Relaxed structures: P-4m2 AlInP2(100) [zincblende (110)] on P3121 BaZnO2(01-12)

3 cells of AlInP2(100) on 1 of BaZnO2(01-12), with [001] along [2-1-10]; the film is strained by +3.1% and +1.4% in the plane and −1.4% along its normal. The learned potential PET-MAD placed the film on the substrate, for up to three pairs of terminations. DFT then relaxed up to 6 Å on each side of the interface, with the rest of the substrate held and the rest of the film rigid, and the same atoms of each slab alone.

The interface (15 Al, 21 Ba, 15 In, 42 O, 30 P and 21 Zn atoms), relaxed in r2SCAN+rVV10:
144
Lattice="5.8628 0 0 0 12.1664 0 0 0 51.2" pbc="T T F"
O 5.494 4.646 6.684
O 2.184 8.601 7.005
Ba 0.951 2.705 7.472
Ba 0.938 6.504 7.583
O 4.271 2.102 7.773
Zn 4.161 4.153 7.85
Zn 3.776 8.876 7.764
Ba 0.9 10.531 7.814
Zn 3.622 0.426 7.998
O 4.136 10.837 7.967
O 2.493 4.559 8.67
O 5.131 8.227 8.851
O 1.939 0.644 9.054
O 5.36 4.191 9.691
Zn 1.229 4.691 10.247
O 1.283 10.137 10.385
Ba 3.809 2.365 10.49
Ba 3.975 6.27 10.478
Zn 0.51 8.388 10.454
O 1.332 6.688 10.59
Ba 3.903 10.457 10.611
Zn 1.193 12.135 10.684
O 5.353 0.359 11.453
O 2.119 3.97 11.789
O 5.044 8.648 11.987
O 2.423 0.03 12.321
Zn 4.147 0.458 13.044
O 4.259 5.894 13.137
Ba 1.014 6.25 13.236
Ba 1.014 2.089 13.306
Zn 3.432 4.169 13.271
Ba 0.904 10.252 13.271
O 4.259 2.444 13.404
Zn 4.147 7.881 13.498
O 2.423 8.308 14.22
O 5.044 11.857 14.554
O 2.112 4.41 14.783
O 5.354 7.959 15.118
Zn 1.215 8.387 15.84
O 1.328 1.656 15.934
Ba 3.945 2.012 16.032
Ba 3.836 6.015 16.067
Ba 3.945 10.017 16.102
Zn 0.501 12.098 16.067
O 1.328 10.373 16.201
Zn 1.215 3.643 16.294
O 5.354 4.071 17.017
O 2.112 7.619 17.351
O 5.044 0.172 17.58
O 2.423 3.721 17.914
Zn 4.147 4.149 18.637
O 4.259 9.585 18.73
Ba 1.014 9.941 18.829
Ba 0.904 1.777 18.864
Ba 1.014 5.78 18.898
Zn 3.432 7.86 18.864
O 4.259 6.135 18.997
Zn 4.147 11.572 19.091
O 2.423 11.999 19.813
O 5.044 3.382 20.148
O 2.062 8.088 20.317
O 5.444 11.644 20.589
Zn 1.211 12.066 21.494
Zn 0.49 3.62 21.636
O 1.27 5.384 21.589
Ba 3.905 5.707 21.606
Ba 3.894 9.724 21.658
Ba 4.008 1.405 21.807
O 1.341 1.91 21.837
Zn 1.122 7.419 21.804
O 5.347 7.715 22.823
O 2.341 11.419 22.965
O 5.037 3.814 23.164
O 2.397 7.651 23.267
O 5.247 11.714 23.539
Ba 0.895 5.725 24.324
Zn 3.952 7.653 24.347
Ba 0.856 9.684 24.329
Ba 0.819 1.436 24.37
Zn 3.657 11.465 24.486
Zn 4.051 3.768 24.778
O 4.278 1.887 25.218
O 4.257 5.807 25.235
O 4.203 9.432 25.184
P 2.234 3.695 26.592
P 2.409 11.719 26.604
P 2.082 7.686 26.733
Al 3.567 1.666 26.796
Al 3.486 5.784 26.844
Al 3.535 9.564 26.812
In 0.651 3.684 28.631
In 0.684 11.729 28.575
P 5.018 1.618 28.668
P 4.94 5.679 28.717
P 4.984 9.713 28.69
In 0.64 7.682 28.757
Al 3.621 1.608 30.626
P 2.282 3.632 30.607
Al 3.608 9.74 30.642
P 2.278 11.758 30.591
Al 3.589 5.659 30.665
P 2.308 7.701 30.672
P 4.969 1.615 32.607
In 0.676 3.64 32.608
P 4.969 5.671 32.607
In 0.676 7.696 32.608
P 4.969 9.726 32.607
In 0.676 11.751 32.608
Al 3.611 1.607 34.578
P 2.297 3.633 34.578
Al 3.611 5.663 34.578
P 2.297 7.688 34.578
Al 3.611 9.718 34.578
P 2.297 11.744 34.578
P 4.969 1.615 36.549
P 4.969 5.671 36.549
P 4.969 9.726 36.549
In 0.676 3.64 36.55
In 0.676 7.696 36.55
In 0.676 11.751 36.55
Al 3.611 1.607 38.521
P 2.297 3.633 38.52
Al 3.611 5.663 38.521
P 2.297 7.688 38.52
Al 3.611 9.718 38.521
P 2.297 11.744 38.52
P 4.94 1.609 40.502
In 0.663 3.637 40.461
P 4.94 5.665 40.502
In 0.663 7.692 40.461
P 4.94 9.72 40.502
In 0.663 11.748 40.461
Al 3.586 1.608 42.515
P 2.275 3.635 42.487
Al 3.586 5.663 42.515
P 2.275 7.691 42.487
Al 3.586 9.719 42.515
P 2.275 11.746 42.487
In 0.252 3.635 43.979
In 0.252 7.691 43.979
In 0.252 11.746 43.979
P 4.798 1.607 44.552
P 4.798 5.662 44.552
P 4.798 9.718 44.552

The strained slab of P-4m2 AlInP2(100) [zincblende (110)] alone (15 Al, 15 In and 30 P atoms), relaxed in r2SCAN+rVV10:
60
Lattice="5.8628 0 0 0 12.1664 0 0 0 32" pbc="T T F"
P 2.214 3.639 6.976
P 2.215 7.695 6.976
P 2.216 11.75 6.974
Al 3.243 1.615 7.619
Al 3.243 5.669 7.621
Al 3.245 9.725 7.621
In 0.688 3.637 9.038
In 0.688 7.693 9.039
In 0.69 11.749 9.039
P 4.996 1.61 9.182
P 4.996 5.665 9.183
P 4.997 9.722 9.183
Al 3.596 1.612 11.137
P 2.275 3.641 11.087
Al 3.597 5.668 11.137
P 2.274 7.696 11.088
Al 3.599 9.723 11.137
P 2.275 11.749 11.088
P 4.973 1.609 13.082
In 0.68 3.634 13.083
P 4.973 5.665 13.082
In 0.68 7.69 13.083
P 4.973 9.72 13.082
In 0.68 11.745 13.083
Al 3.614 1.601 15.053
P 2.301 3.627 15.053
Al 3.614 5.657 15.053
P 2.301 7.682 15.053
Al 3.614 9.713 15.053
P 2.301 11.738 15.053
P 4.973 1.609 17.024
In 0.68 3.634 17.025
P 4.973 5.665 17.024
In 0.68 7.69 17.025
P 4.973 9.72 17.024
In 0.68 11.745 17.025
Al 3.614 1.601 18.995
P 2.301 3.627 18.995
Al 3.614 5.657 18.995
P 2.301 7.682 18.995
Al 3.614 9.713 18.995
P 2.301 11.738 18.995
In 0.667 3.631 20.935
In 0.667 7.686 20.935
In 0.667 11.742 20.935
P 4.944 1.604 20.977
P 4.944 5.659 20.977
P 4.944 9.715 20.977
Al 3.59 1.602 22.99
P 2.279 3.629 22.962
Al 3.59 5.657 22.99
P 2.279 7.685 22.962
Al 3.59 9.713 22.99
P 2.279 11.74 22.962
In 0.256 3.63 24.454
In 0.256 7.685 24.454
In 0.256 11.741 24.454
P 4.802 1.601 25.026
P 4.802 5.656 25.026
P 4.802 9.712 25.026

The interface (15 Al, 21 Ba, 15 In, 42 O, 30 P and 21 Zn atoms), relaxed in r2SCAN+rVV10:
144
Lattice="5.8628 0 0 0 12.1664 0 0 0 51.2" pbc="T T F"
O 5.494 4.646 6.574
O 2.184 8.601 6.895
Ba 0.951 2.705 7.361
Ba 0.938 6.504 7.472
O 4.271 2.102 7.663
Zn 4.161 4.153 7.739
Zn 3.776 8.876 7.654
Ba 0.9 10.531 7.703
Zn 3.622 0.426 7.887
O 4.136 10.837 7.857
O 2.493 4.559 8.56
O 5.131 8.227 8.741
O 1.939 0.644 8.944
O 5.36 4.191 9.58
Zn 1.229 4.691 10.136
Zn 0.51 8.388 10.344
O 1.283 10.137 10.275
Ba 3.809 2.365 10.38
Ba 3.975 6.27 10.368
O 1.332 6.688 10.48
Ba 3.903 10.457 10.501
Zn 1.193 12.135 10.574
O 5.353 0.359 11.342
O 2.119 3.97 11.678
O 5.044 8.648 11.877
O 2.423 0.03 12.211
Zn 4.147 0.458 12.933
O 4.259 5.894 13.027
Ba 1.014 6.25 13.126
Ba 1.014 2.089 13.195
Zn 3.432 4.169 13.16
Ba 0.904 10.252 13.16
O 4.259 2.444 13.294
Zn 4.147 7.881 13.388
O 2.423 8.308 14.11
O 5.044 11.857 14.444
O 2.112 4.41 14.673
O 5.354 7.959 15.008
Zn 1.215 8.387 15.73
O 1.328 1.656 15.823
Ba 3.945 2.012 15.922
Ba 3.836 6.015 15.957
Ba 3.945 10.017 15.992
Zn 0.501 12.098 15.957
O 1.328 10.373 16.091
Zn 1.215 3.643 16.184
O 5.354 4.071 16.906
O 2.112 7.619 17.241
O 5.044 0.172 17.47
O 2.423 3.721 17.804
Zn 4.147 4.149 18.526
O 4.259 9.585 18.62
Ba 1.014 9.941 18.719
Ba 0.904 1.777 18.753
Ba 1.014 5.78 18.788
Zn 3.432 7.86 18.753
O 4.259 6.135 18.887
Zn 4.147 11.572 18.981
O 2.423 11.999 19.703
O 5.044 3.382 20.037
O 2.042 8.14 20.18
O 5.352 11.591 20.698
O 1.277 5.462 21.343
Zn 1.254 12.067 21.3
O 1.346 1.847 21.502
Zn 0.732 3.644 21.513
Ba 3.779 9.635 21.457
Ba 3.964 5.559 21.593
Ba 3.982 1.686 21.734
Zn 1.123 7.402 21.668
O 5.353 7.836 22.637
O 2.244 11.403 22.895
O 5.507 3.677 23.134
O 2.385 7.738 23.137
O 2.635 3.642 23.485
Zn 4.025 7.711 24.127
Ba 1.21 1.738 24.178
Ba 0.957 9.532 24.175
Ba 1.221 5.585 24.252
Zn 3.56 11.462 24.353
Zn 4.196 3.932 24.461
O 3.888 1.075 24.717
O 3.94 9.665 24.82
O 3.964 5.918 24.899
P 5.79 3.583 26.662
P 0.239 11.664 26.701
In 4.448 1.407 26.764
P 0.201 7.676 26.781
In 4.538 9.682 26.937
In 4.467 5.758 26.955
P 2.687 1.557 28.601
Al 1.313 3.561 28.605
P 2.643 5.6 28.675
P 2.738 9.681 28.706
Al 1.401 11.694 28.714
Al 1.411 7.666 28.758
In 4.3 1.572 30.616
P 0.04 3.573 30.645
In 4.312 5.583 30.642
P 0.019 7.627 30.694
In 4.356 9.675 30.681
P 0.032 11.715 30.676
P 2.709 1.553 32.628
Al 1.396 3.583 32.628
P 2.709 5.609 32.628
Al 1.396 7.639 32.628
P 2.709 9.664 32.628
Al 1.396 11.694 32.628
In 4.33 1.561 34.599
P 0.037 3.591 34.599
In 4.33 5.616 34.599
P 0.037 7.647 34.599
In 4.33 9.672 34.599
P 0.037 11.702 34.599
P 2.709 1.553 36.57
Al 1.396 3.583 36.57
P 2.709 5.609 36.57
Al 1.396 7.639 36.57
P 2.709 9.664 36.57
Al 1.396 11.694 36.57
In 4.33 1.561 38.542
P 0.037 3.591 38.541
In 4.33 5.616 38.542
P 0.037 7.647 38.541
In 4.33 9.672 38.542
P 0.037 11.702 38.541
P 2.736 1.567 40.538
Al 1.412 3.595 40.486
P 2.736 5.622 40.538
Al 1.412 7.65 40.486
P 2.736 9.678 40.538
Al 1.412 11.706 40.486
P 0.014 3.592 42.443
P 0.014 7.647 42.443
P 0.014 11.703 42.443
In 4.322 1.564 42.586
In 4.322 5.619 42.586
In 4.322 9.675 42.586
Al 1.768 3.596 44.004
Al 1.768 7.652 44.004
Al 1.768 11.707 44.004
P 2.799 1.565 44.65
P 2.799 5.621 44.65
P 2.799 9.676 44.65

The strained slab of P-4m2 AlInP2(100) [zincblende (110)] alone (15 Al, 15 In and 30 P atoms), relaxed in r2SCAN+rVV10:
60
Lattice="5.8628 0 0 0 12.1664 0 0 0 32" pbc="T T F"
P 0.18 3.578 6.97
P 0.18 7.633 6.97
P 0.18 11.689 6.97
In 4.716 1.55 7.534
In 4.716 5.606 7.534
In 4.716 9.661 7.534
P 2.699 1.549 9.035
Al 1.379 3.577 9.007
P 2.699 5.605 9.035
Al 1.379 7.633 9.007
P 2.699 9.66 9.035
Al 1.379 11.688 9.007
In 4.322 1.548 11.049
P 0.041 3.575 11.028
In 4.322 5.603 11.049
P 0.041 7.631 11.028
In 4.322 9.659 11.049
P 0.041 11.686 11.028
P 2.692 1.543 13.005
Al 1.378 3.573 13.005
P 2.692 5.598 13.005
Al 1.378 7.628 13.005
P 2.692 9.654 13.005
Al 1.378 11.684 13.005
In 4.312 1.55 14.976
P 0.02 3.581 14.976
In 4.312 5.606 14.976
P 0.02 7.636 14.976
In 4.312 9.661 14.976
P 0.02 11.692 14.976
P 2.692 1.543 16.947
Al 1.378 3.573 16.947
P 2.692 5.598 16.947
Al 1.378 7.628 16.947
P 2.692 9.654 16.947
Al 1.378 11.684 16.947
In 4.312 1.55 18.919
P 0.02 3.581 18.918
In 4.312 5.606 18.919
P 0.02 7.636 18.918
In 4.312 9.661 18.919
P 0.02 11.692 18.918
P 2.719 1.556 20.915
Al 1.395 3.584 20.863
P 2.719 5.612 20.915
Al 1.395 7.64 20.863
P 2.719 9.667 20.915
Al 1.395 11.695 20.863
P 5.86 3.582 22.82
P 5.86 7.637 22.82
P 5.86 11.693 22.82
In 4.304 1.553 22.963
In 4.304 5.609 22.963
In 4.304 9.664 22.963
Al 1.751 3.586 24.381
Al 1.751 7.641 24.381
Al 1.751 11.697 24.381
P 2.782 1.555 25.027
P 2.782 5.61 25.027
P 2.782 9.666 25.027
